Relaxed structures from a DFT study of C on O's site next to W on In's site in In2O3 (Ia-3)

They can include metastable forms, forms that only their symmetry keeps from distorting, and reference structures, such as a clean host or a free molecule. Many lattices were held, and may come from another functional. Learned potentials proposed many of the starting structures, and made any amorphous part.

A supercell with the defect (1 C, 31 In, 47 O and 1 W atoms, charge +3), relaxed in r2SCAN:
80
Lattice="0 10.157 0 0 0 -10.157 -10.157 0 0" pbc="T T T"
In -5.122 0.005 -10.152
In -10.11 5.035 -10.09
In -5.056 5.06 -10.148
In -2.618 7.345 -10.064
In -7.644 7.889 -10.134
O -6.529 1.326 -9.207
O -3.632 3.74 -9.209
O -8.727 6.365 -9.096
O -1.471 8.816 -9.102
O -0.978 1.417 -8.852
O -9.161 3.602 -8.823
O -1.343 6.059 -8.815
O -4.126 6.488 -8.785
O -6.07 8.712 -8.826
O -3.758 0.967 -8.742
O -6.407 4.096 -8.737
O -8.84 9.168 -8.732
In -5.079 2.532 -7.982
In -0.001 7.615 -7.925
In -2.231 0.021 -7.615
In -7.929 5.037 -7.598
In -2.882 5.067 -7.638
In -7.285 10.151 -7.643
In -0.007 2.529 -7.307
In -5.085 7.624 -7.28
O -8.812 0.972 -6.513
O -1.337 4.13 -6.518
O -6.404 6.051 -6.513
O -3.741 9.165 -6.506
O -6.042 1.417 -6.445
O -4.117 3.653 -6.439
O -9.199 6.521 -6.321
O -0.96 8.719 -6.33
O -1.437 1.349 -6.071
O -8.743 3.745 -6.046
O -3.617 6.387 -6.012
O -6.523 8.842 -6.021
In -5.046 0.019 -5.11
In -0.004 0.074 -5.13
In -7.586 2.217 -5.131
In -2.57 2.877 -5.124
In -0.011 5.04 -5.09
In -5.099 5.06 -5.102
In -7.558 7.271 -5.12
In -2.569 7.939 -5.088
O -3.615 1.322 -4.111
O -6.546 3.771 -4.106
O -8.758 8.777 -3.939
O -9.18 1.408 -3.762
O -0.982 3.661 -3.761
O -1.391 6.475 -3.822
O -6.376 0.999 -3.7
O -3.782 4.09 -3.681
O -6.093 6.514 -3.732
O -4.047 8.734 -3.724
O -8.942 6.193 -3.561
O -1.191 9.074 -3.584
W -10.102 7.68 -3.055
In -5.082 2.542 -2.885
In -7.87 0.142 -2.555
In -2.282 4.963 -2.552
In -2.91 0.016 -2.515
In -7.253 5.088 -2.506
In -0.001 2.542 -2.212
In -5.08 7.625 -2.196
O -1.363 1 -1.462
O -8.82 4.121 -1.443
O -3.6 6.095 -1.396
O -6.545 9.16 -1.433
O -4.135 1.426 -1.34
O -6.043 3.652 -1.342
O -0.568 7.055 -1.26
C -9.645 8.125 -1.259
O -8.762 1.277 -0.99
O -1.397 3.826 -0.981
O -6.433 6.41 -0.959
O -3.709 8.833 -0.962
In -2.551 2.198 -0.005
In -7.605 2.864 -0.007
In -0.052 10.106 -0.008

A supercell with the defect (1 C, 31 In, 47 O and 1 W atoms, charge +3), relaxed in HSE06:
80
Lattice="0 10.157 0 0 0 -10.157 -10.157 0 0" pbc="T T T"
In -5.128 0.005 -10.147
In -10.105 5.023 -10.084
In -5.054 5.058 -10.141
In -2.626 7.347 -10.06
In -7.648 7.887 -10.14
O -6.533 1.322 -9.199
O -3.629 3.741 -9.2
O -8.725 6.36 -9.099
O -1.477 8.817 -9.105
O -0.988 1.416 -8.853
O -9.152 3.597 -8.823
O -1.339 6.064 -8.824
O -4.119 6.486 -8.777
O -6.08 8.709 -8.824
O -3.763 0.974 -8.741
O -6.402 4.086 -8.735
O -8.846 9.162 -8.736
In -5.079 2.53 -7.974
In -0.001 7.614 -7.929
In -2.237 0.018 -7.619
In -7.922 5.04 -7.601
In -2.877 5.067 -7.634
In -7.292 10.148 -7.642
In -0.008 2.527 -7.312
In -5.087 7.625 -7.28
O -8.817 0.979 -6.514
O -1.333 4.124 -6.52
O -6.399 6.055 -6.509
O -3.747 9.162 -6.503
O -6.052 1.416 -6.442
O -4.109 3.652 -6.434
O -9.193 6.523 -6.324
O -0.968 8.718 -6.332
O -1.441 1.346 -6.081
O -8.74 3.749 -6.056
O -3.611 6.387 -6.011
O -6.526 8.841 -6.023
In -5.048 0.022 -5.11
In -0.009 0.078 -5.137
In -7.588 2.223 -5.131
In -2.568 2.872 -5.122
In -0.007 5.039 -5.097
In -5.096 5.059 -5.1
In -7.555 7.27 -5.12
In -2.571 7.94 -5.088
O -3.617 1.322 -4.104
O -6.545 3.773 -4.098
O -8.757 8.781 -3.932
O -9.177 1.408 -3.768
O -0.986 3.665 -3.767
O -1.383 6.477 -3.814
O -6.376 1.008 -3.702
O -3.781 4.083 -3.68
O -6.096 6.512 -3.73
O -4.04 8.737 -3.721
O -8.94 6.203 -3.567
O -1.184 9.071 -3.59
W -10.097 7.686 -3.057
In -5.082 2.543 -2.88
In -7.867 0.147 -2.561
In -2.284 4.965 -2.557
In -2.916 0.019 -2.509
In -7.249 5.087 -2.501
In -0.002 2.543 -2.217
In -5.082 7.626 -2.196
O -1.367 1.006 -1.464
O -8.816 4.113 -1.442
O -3.591 6.095 -1.387
O -6.552 9.159 -1.434
O -4.135 1.425 -1.335
O -6.045 3.652 -1.336
O -0.551 7.073 -1.267
C -9.65 8.121 -1.267
O -8.767 1.276 -1.001
O -1.391 3.83 -0.991
O -6.423 6.409 -0.962
O -3.723 8.832 -0.963
In -2.553 2.2 -0.004
In -7.602 2.858 -0.007
In -0.055 10.109 -0.01

A supercell with the defect (1 C, 31 In, 47 O and 1 W atoms, charge +3), relaxed in PBEsol:
80
Lattice="0 10.157 0 0 0 -10.157 -10.157 0 0" pbc="T T T"
In -5.126 0.003 -10.153
In -10.11 5.028 -10.086
In -5.058 5.059 -10.146
In -2.624 7.344 -10.06
In -7.657 7.894 -10.145
O -6.53 1.325 -9.203
O -3.633 3.737 -9.206
O -8.732 6.363 -9.095
O -1.471 8.811 -9.101
O -0.979 1.409 -8.855
O -9.156 3.598 -8.82
O -1.345 6.059 -8.82
O -4.126 6.482 -8.782
O -6.078 8.708 -8.83
O -3.758 0.967 -8.746
O -6.408 4.091 -8.739
O -8.843 9.166 -8.727
In -5.079 2.528 -7.983
In -0.001 7.614 -7.926
In -2.229 0.018 -7.618
In -7.931 5.036 -7.597
In -2.882 5.066 -7.637
In -7.286 10.148 -7.643
In -0.008 2.525 -7.307
In -5.087 7.625 -7.28
O -8.811 0.976 -6.511
O -1.337 4.126 -6.517
O -6.405 6.052 -6.513
O -3.74 9.162 -6.504
O -6.045 1.413 -6.446
O -4.117 3.653 -6.439
O -9.197 6.519 -6.32
O -0.963 8.719 -6.329
O -1.437 1.348 -6.076
O -8.747 3.745 -6.048
O -3.619 6.386 -6.014
O -6.518 8.841 -6.024
In -5.043 0.02 -5.112
In -0.003 0.074 -5.132
In -7.586 2.217 -5.131
In -2.57 2.876 -5.125
In -0.013 5.042 -5.089
In -5.101 5.06 -5.103
In -7.558 7.273 -5.121
In -2.568 7.936 -5.087
O -3.617 1.324 -4.108
O -6.547 3.771 -4.101
O -8.75 8.781 -3.94
O -9.179 1.407 -3.763
O -0.987 3.664 -3.762
O -1.39 6.477 -3.807
O -6.377 1.002 -3.706
O -3.784 4.085 -3.686
O -6.097 6.512 -3.732
O -4.04 8.737 -3.723
O -8.944 6.198 -3.557
O -1.183 9.075 -3.584
W -10.098 7.685 -3.055
In -5.085 2.541 -2.885
In -7.871 0.142 -2.556
In -2.287 4.96 -2.551
In -2.913 0.019 -2.514
In -7.251 5.09 -2.504
In -0.001 2.544 -2.213
In -5.081 7.626 -2.197
O -1.365 1.004 -1.464
O -8.82 4.123 -1.442
O -3.601 6.095 -1.39
O -6.54 9.16 -1.435
O -4.137 1.423 -1.339
O -6.044 3.654 -1.341
O -0.547 7.088 -1.254
C -9.636 8.141 -1.248
O -8.764 1.284 -0.994
O -1.394 3.823 -0.983
O -6.43 6.413 -0.961
O -3.712 8.831 -0.965
In -2.551 2.194 -0.005
In -7.604 2.863 -0.009
In -0.05 10.1 -0.018

A supercell with the defect (1 C, 31 In, 47 O and 1 W atoms, charge +3), relaxed in RPBE:
80
Lattice="0 10.157 0 0 0 -10.157 -10.157 0 0" pbc="T T T"
In -5.122 0.001 -10.156
In -5.057 5.058 -10.151
In -10.111 5.037 -10.092
In -2.618 7.34 -10.065
In -7.656 7.897 -10.146
O -6.538 1.319 -9.212
O -3.622 3.741 -9.213
O -8.719 6.361 -9.097
O -1.477 8.816 -9.103
O -0.971 1.418 -8.858
O -9.162 3.592 -8.826
O -1.34 6.056 -8.806
O -4.132 6.491 -8.788
O -6.073 8.698 -8.836
O -3.761 0.959 -8.737
O -6.403 4.097 -8.731
O -8.848 9.172 -8.723
In -5.078 2.528 -7.989
In -0.001 7.613 -7.925
In -2.224 0.021 -7.615
In -7.933 5.032 -7.595
In -2.884 5.066 -7.638
In -7.284 10.149 -7.646
In -0.01 2.529 -7.305
In -5.087 7.626 -7.28
O -8.816 0.971 -6.521
O -1.332 4.134 -6.525
O -6.402 6.051 -6.525
O -3.741 9.162 -6.515
O -6.038 1.423 -6.443
O -4.124 3.643 -6.436
O -9.205 6.531 -6.312
O -0.954 8.707 -6.319
O -1.446 1.344 -6.067
O -8.742 3.75 -6.038
O -3.606 6.376 -6.008
O -6.532 8.852 -6.018
In -5.04 0.02 -5.114
In -0.003 0.073 -5.128
In -7.586 2.213 -5.131
In -2.571 2.882 -5.124
In -0.017 5.047 -5.084
In -5.104 5.06 -5.104
In -7.56 7.274 -5.123
In -2.565 7.933 -5.087
O -3.605 1.32 -4.113
O -6.559 3.775 -4.106
O -8.742 8.78 -3.941
O -9.181 1.417 -3.765
O -0.985 3.655 -3.763
O -1.398 6.48 -3.816
O -6.372 0.992 -3.696
O -3.79 4.096 -3.674
O -6.091 6.523 -3.74
O -4.048 8.726 -3.731
O -1.184 9.09 -3.565
O -8.947 6.185 -3.539
W -10.096 7.686 -3.051
In -5.084 2.541 -2.887
In -7.874 0.14 -2.55
In -2.909 0.017 -2.518
In -2.282 4.962 -2.546
In -7.253 5.091 -2.508
In 0 2.544 -2.211
In -5.079 7.625 -2.198
O -1.355 0.998 -1.474
O -8.828 4.126 -1.454
O -3.609 6.095 -1.401
O -6.534 9.158 -1.444
O -4.137 1.433 -1.335
O -6.042 3.644 -1.339
O -0.56 7.066 -1.246
C -9.635 8.136 -1.247
O -8.757 1.277 -0.983
O -1.405 3.827 -0.973
O -6.443 6.408 -0.958
O -3.695 8.836 -0.964
In -2.547 2.191 -0.005
In -7.606 2.866 -0.01
In -0.051 10.096 -0.022
